Relaxed structures: P42/mnm MgH2(100) on Fd-3m Ge(100)

6 cells of MgH2(100) on 5 of Ge(100), with [001] along [01-3]; the film is strained by +0.1% and −0.2% in the plane and +0.2% along its normal. The learned potential PET-MAD placed the film on the substrate, for up to three pairs of terminations. DFT then relaxed up to 6 Å on each side of the interface, with the rest of the substrate held and the rest of the film rigid, and the same atoms of each slab alone.

The interface (80 Ge, 118 H and 54 Mg atoms), relaxed in r2SCAN+rVV10:
252
Lattice="4.0008 8.0016 0 -8.0016 4.0008 0 0 0 57.6" pbc="T T F"
H -2.807 2.016 7.171
H -1.188 2.007 7.176
H -6.807 6.016 7.171
H -5.189 6.008 7.176
H -2.807 6.016 7.171
H -1.188 6.008 7.176
H 1.194 6.016 7.171
H 2.812 6.008 7.176
H -2.807 10.017 7.171
H -1.188 10.009 7.176
Ge -3.996 2.009 8.116
Ge 0.005 2.009 8.116
Ge -3.996 6.01 8.116
Ge 0.005 6.01 8.116
Ge -3.996 10.011 8.116
Ge 0.003 0.008 9.493
Ge -3.997 4.009 9.493
Ge 0.003 4.009 9.493
Ge -3.997 8.01 9.493
Ge 0.003 8.01 9.493
Ge -5.998 4.005 10.902
Ge -1.997 4.005 10.902
Ge 2.004 4.005 10.902
Ge -1.997 8.006 10.902
Ge 2.004 8.006 10.902
Ge -1.999 2.005 12.323
Ge -6 6.005 12.323
Ge -1.999 6.005 12.323
Ge 2.001 6.005 12.323
Ge -2 10.006 12.323
Ge -4.001 2 13.74
Ge 0 2 13.74
Ge -4.001 6.001 13.74
Ge 0 6.001 13.74
Ge -4.001 10.002 13.74
Ge 0 0 15.154
Ge -4.001 4.001 15.154
Ge 0 4.001 15.154
Ge -4.001 8.002 15.154
Ge 0 8.002 15.154
Ge -6.001 4.001 16.569
Ge -2 4.001 16.569
Ge 2 4.001 16.569
Ge -2 8.002 16.569
Ge 2 8.002 16.569
Ge -2 2 17.983
Ge -6.001 6.001 17.983
Ge -2 6.001 17.983
Ge 2 6.001 17.983
Ge -2 10.002 17.983
Ge -4.001 2 19.398
Ge 0 2 19.398
Ge -4.001 6.001 19.398
Ge 0 6.001 19.398
Ge -4.001 10.002 19.398
Ge 0 0 20.812
Ge -4.001 4.001 20.812
Ge 0 4.001 20.812
Ge -4.001 8.002 20.812
Ge 0 8.002 20.812
Ge -6.001 4.001 22.227
Ge -2 4.001 22.227
Ge 2 4.001 22.227
Ge -2 8.002 22.227
Ge 2 8.002 22.227
Ge -2 2 23.641
Ge -6.001 6.001 23.641
Ge -2 6.001 23.641
Ge 2 6.001 23.641
Ge -2 10.002 23.641
Ge 0.002 1.899 25.021
Ge 0.001 6.08 25.014
Ge -4.013 2.083 25.073
Ge -4.006 6.02 25.081
Ge -3.995 9.922 25.085
Ge 0.014 3.987 26.223
Ge -0.005 8.093 26.46
Ge -4.011 11.901 26.495
Ge -4.071 4.078 26.557
Ge -3.997 7.948 26.6
Ge -1.902 4.016 27.689
Ge 1.846 3.995 27.819
Ge 1.97 7.934 27.903
Ge -6.095 4.052 28.038
Ge -1.931 8.069 28.002
Ge -1.065 5.93 28.95
Ge -1.354 2.042 28.989
Ge 1.417 5.919 29.282
Ge -6.821 6.114 29.298
Ge -1.92 10.064 29.516
H -3.45 9.986 29.958
H -2.063 2.279 30.39
H -1.384 5.473 30.416
H -4.024 4.766 30.643
H 3.131 8.126 30.703
H -2.929 7.575 31.017
Mg -3.913 3.103 31.442
Mg 1.627 3.731 31.488
Mg 2.945 6.497 31.489
Mg -2.807 5.815 31.593
Mg 0.316 1.017 31.733
Mg -1.378 8.383 31.665
H -5.012 8.716 32.344
H 0.247 9.322 32.268
H -2.433 4.013 32.407
H -1.077 6.683 32.43
H -6.398 6.098 32.613
H -3.634 11.3 32.563
H 0.272 4.357 32.73
H -1.037 1.708 32.891
H -5.085 3.681 32.933
H 1.651 7.019 32.864
H -3.774 6.324 33.099
H -2.374 9.039 33.09
Mg -1.201 3.434 33.742
Mg 0.167 6.086 33.726
Mg 1.49 8.751 33.737
Mg -3.862 8.086 33.847
Mg -5.187 5.403 33.919
Mg -2.491 10.739 33.913
H -2.643 2.461 34.644
H 0.041 7.821 34.634
H -6.623 4.462 34.75
H -1.27 5.136 34.65
H -5.295 7.162 34.737
H -3.979 9.792 34.724
H 0.029 2.812 35.142
H 1.36 5.474 35.141
H -3.956 4.789 35.223
H -2.63 7.468 35.203
H 2.695 8.146 35.158
H -1.284 10.139 35.23
Mg 0.133 1.089 36.059
Mg -3.825 3.066 36.068
Mg 1.473 3.755 36.056
Mg -2.5 5.743 36.05
Mg 2.806 6.418 36.052
Mg -1.169 8.402 36.052
H -2.392 4.017 36.922
H -6.393 6.018 36.922
H -1.058 6.684 36.922
H -5.059 8.685 36.922
H 0.275 9.351 36.922
H -3.726 11.352 36.922
H -1.054 1.681 37.438
H -5.055 3.681 37.438
H 0.279 4.348 37.438
H -3.722 6.348 37.438
H 1.613 7.015 37.438
H -2.388 9.015 37.438
Mg -1.182 3.416 38.297
Mg -5.183 5.416 38.297
Mg 0.152 6.083 38.297
Mg -3.849 8.083 38.297
Mg 1.486 8.75 38.297
Mg -2.515 10.751 38.297
H -2.643 2.481 39.155
H -6.644 4.482 39.155
H -1.309 5.148 39.155
H -5.31 7.149 39.155
H 0.024 7.816 39.155
H -3.977 9.816 39.155
H 0.028 2.812 39.67
H -3.973 4.812 39.67
H 1.362 5.479 39.67
H -2.639 7.48 39.67
H 2.696 8.146 39.67
H -1.305 10.147 39.67
Mg 0.153 1.08 40.533
Mg -3.848 3.08 40.533
Mg 1.486 3.747 40.533
Mg -2.515 5.748 40.533
Mg 2.82 6.415 40.533
Mg -1.181 8.415 40.533
H -2.392 4.017 41.397
H -6.393 6.018 41.397
H -1.058 6.684 41.397
H -5.059 8.685 41.397
H 0.275 9.351 41.397
H -3.726 11.352 41.397
H -1.054 1.681 41.912
H -5.055 3.681 41.912
H 0.279 4.348 41.912
H -3.722 6.348 41.912
H 1.613 7.015 41.912
H -2.388 9.015 41.912
Mg -1.182 3.416 42.772
Mg -5.183 5.416 42.772
Mg 0.152 6.083 42.772
Mg -3.849 8.083 42.772
Mg 1.486 8.75 42.772
Mg -2.515 10.751 42.772
H -2.643 2.481 43.63
H -6.644 4.482 43.63
H -1.309 5.148 43.63
H -5.31 7.149 43.63
H 0.024 7.816 43.63
H -3.977 9.816 43.63
H 0.028 2.812 44.145
H -3.973 4.812 44.145
H 1.362 5.479 44.145
H -2.639 7.48 44.145
H 2.696 8.146 44.145
H -1.305 10.147 44.145
Mg 0.153 1.08 45.008
Mg -3.848 3.08 45.008
Mg 1.486 3.747 45.008
Mg -2.515 5.748 45.008
Mg 2.82 6.415 45.008
Mg -1.181 8.415 45.008
H -2.389 4.017 45.853
H -6.39 6.017 45.853
H -1.056 6.684 45.853
H -5.056 8.685 45.853
H 0.278 9.351 45.853
H -3.723 11.352 45.853
H -1.056 1.685 46.372
H -5.057 3.685 46.372
H 0.278 4.352 46.372
H -3.723 6.352 46.372
H 1.611 7.019 46.372
H -2.39 9.02 46.372
Mg -1.18 3.414 47.232
Mg -5.18 5.415 47.232
Mg 0.154 6.081 47.232
Mg -3.847 8.082 47.232
Mg 1.488 8.749 47.232
Mg -2.513 10.749 47.232
H -2.699 2.505 48.033
H -6.7 4.506 48.033
H -1.366 5.172 48.033
H -5.366 7.173 48.033
H -0.032 7.84 48.033
H -4.033 9.84 48.033
H -0.068 2.855 48.682
H -4.069 4.855 48.682
H 1.265 5.522 48.682
H -2.736 7.522 48.682
H 2.599 8.189 48.682
H -1.402 10.19 48.682
Mg 0.243 1.028 49.501
Mg -3.757 3.029 49.501
Mg 1.577 3.696 49.501
Mg -2.424 5.696 49.501
Mg 2.911 6.363 49.501
Mg -1.09 8.363 49.501
H -2.591 4.111 50.466
H -6.591 6.112 50.466
H -1.257 6.778 50.466
H -5.258 8.779 50.466
H 0.077 9.445 50.466
H -3.924 11.446 50.466

The strained slab of P42/mnm MgH2(100) alone (108 H and 54 Mg atoms), relaxed in r2SCAN+rVV10:
162
Lattice="4.0008 8.0016 0 -8.0016 4.0008 0 0 0 33.6" pbc="T T F"
H 0.184 2.731 6.863
H -3.813 4.73 6.862
H 1.518 5.398 6.863
H -2.481 7.398 6.863
H 2.852 8.065 6.863
H -1.148 10.065 6.863
Mg 0.037 1.137 7.83
Mg -3.963 3.138 7.83
Mg 1.37 3.804 7.83
Mg -2.63 5.805 7.83
Mg 2.704 6.471 7.83
Mg -1.296 8.472 7.83
H -0.994 6.651 8.65
H 0.34 9.318 8.65
H -2.328 3.984 8.65
H -6.33 5.984 8.651
H -4.996 8.652 8.651
H -3.663 11.319 8.652
H -1.044 1.674 9.272
H -5.044 3.674 9.273
H 0.29 4.341 9.272
H -3.711 6.341 9.272
H 1.623 7.008 9.272
H -2.377 9.008 9.272
Mg -1.216 3.426 10.097
Mg -5.216 5.426 10.097
Mg 0.118 6.093 10.097
Mg -3.883 8.094 10.097
Mg 1.452 8.761 10.097
Mg -2.549 10.761 10.097
H -2.671 2.486 10.954
H -6.672 4.487 10.953
H -1.337 5.154 10.954
H -5.338 7.154 10.953
H -0.003 7.821 10.954
H -4.005 9.821 10.953
H -0.002 2.819 11.471
H -4.003 4.819 11.471
H 1.331 5.486 11.471
H -2.67 7.486 11.471
H 2.665 8.153 11.471
H -1.336 10.153 11.471
Mg 0.122 1.089 12.33
Mg -3.879 3.09 12.33
Mg 1.455 3.757 12.33
Mg -2.546 5.757 12.33
Mg 2.789 6.424 12.33
Mg -1.212 8.424 12.33
H -2.418 4.026 13.188
H -6.419 6.026 13.188
H -1.084 6.693 13.188
H -5.085 8.693 13.188
H 0.249 9.36 13.188
H -3.752 11.361 13.188
H -1.08 1.689 13.703
H -5.081 3.689 13.703
H 0.253 4.356 13.703
H -3.748 6.357 13.703
H 1.587 7.023 13.703
H -2.414 9.024 13.703
Mg -1.208 3.424 14.563
Mg -5.208 5.425 14.563
Mg 0.126 6.092 14.563
Mg -3.875 8.092 14.563
Mg 1.46 8.759 14.563
Mg -2.541 10.759 14.563
H -2.669 2.49 15.421
H -6.67 4.49 15.421
H -1.335 5.157 15.421
H -5.336 7.157 15.421
H -0.002 7.824 15.421
H -4.002 9.825 15.421
H 0.002 2.821 15.936
H -3.998 4.821 15.936
H 1.336 5.488 15.936
H -2.665 7.488 15.936
H 2.67 8.155 15.936
H -1.331 10.155 15.936
Mg 0.127 1.089 16.799
Mg -3.874 3.089 16.799
Mg 1.46 3.756 16.799
Mg -2.541 5.756 16.799
Mg 2.794 6.423 16.799
Mg -1.207 8.424 16.799
H -2.418 4.026 17.663
H -6.419 6.026 17.663
H -1.084 6.693 17.663
H -5.085 8.693 17.663
H 0.249 9.36 17.663
H -3.752 11.361 17.663
H -1.08 1.689 18.178
H -5.081 3.689 18.178
H 0.253 4.356 18.178
H -3.748 6.357 18.178
H 1.587 7.023 18.178
H -2.414 9.024 18.178
Mg -1.208 3.424 19.038
Mg -5.208 5.425 19.038
Mg 0.126 6.092 19.038
Mg -3.875 8.092 19.038
Mg 1.46 8.759 19.038
Mg -2.541 10.759 19.038
H -2.669 2.49 19.896
H -6.67 4.49 19.896
H -1.335 5.157 19.896
H -5.336 7.157 19.896
H -0.002 7.824 19.896
H -4.002 9.825 19.896
H 0.002 2.821 20.411
H -3.998 4.821 20.411
H 1.336 5.488 20.411
H -2.665 7.488 20.411
H 2.67 8.155 20.411
H -1.331 10.155 20.411
Mg 0.127 1.089 21.274
Mg -3.874 3.089 21.274
Mg 1.46 3.756 21.274
Mg -2.541 5.756 21.274
Mg 2.794 6.423 21.274
Mg -1.207 8.424 21.274
H -2.415 4.026 22.119
H -6.416 6.026 22.119
H -1.081 6.693 22.119
H -5.082 8.693 22.119
H 0.252 9.36 22.119
H -3.749 11.361 22.119
H -1.082 1.693 22.638
H -5.083 3.694 22.638
H 0.252 4.361 22.638
H -3.749 6.361 22.638
H 1.585 7.028 22.638
H -2.415 9.028 22.638
Mg -1.205 3.423 23.498
Mg -5.206 5.423 23.498
Mg 0.128 6.09 23.498
Mg -3.873 8.091 23.498
Mg 1.462 8.757 23.498
Mg -2.539 10.758 23.498
H -2.725 2.514 24.299
H -6.726 4.514 24.299
H -1.392 5.181 24.299
H -5.392 7.181 24.299
H -0.058 7.848 24.299
H -4.059 9.849 24.299
H -0.094 2.864 24.948
H -4.095 4.864 24.948
H 1.239 5.531 24.948
H -2.762 7.531 24.948
H 2.573 8.198 24.948
H -1.428 10.198 24.948
Mg 0.217 1.037 25.767
Mg -3.783 3.037 25.767
Mg 1.551 3.704 25.767
Mg -2.45 5.705 25.767
Mg 2.885 6.371 25.767
Mg -1.116 8.372 25.767
H -2.616 4.12 26.732
H -6.617 6.12 26.732
H -1.283 6.787 26.732
H -5.284 8.787 26.732
H 0.051 9.454 26.732
H -3.95 11.454 26.732
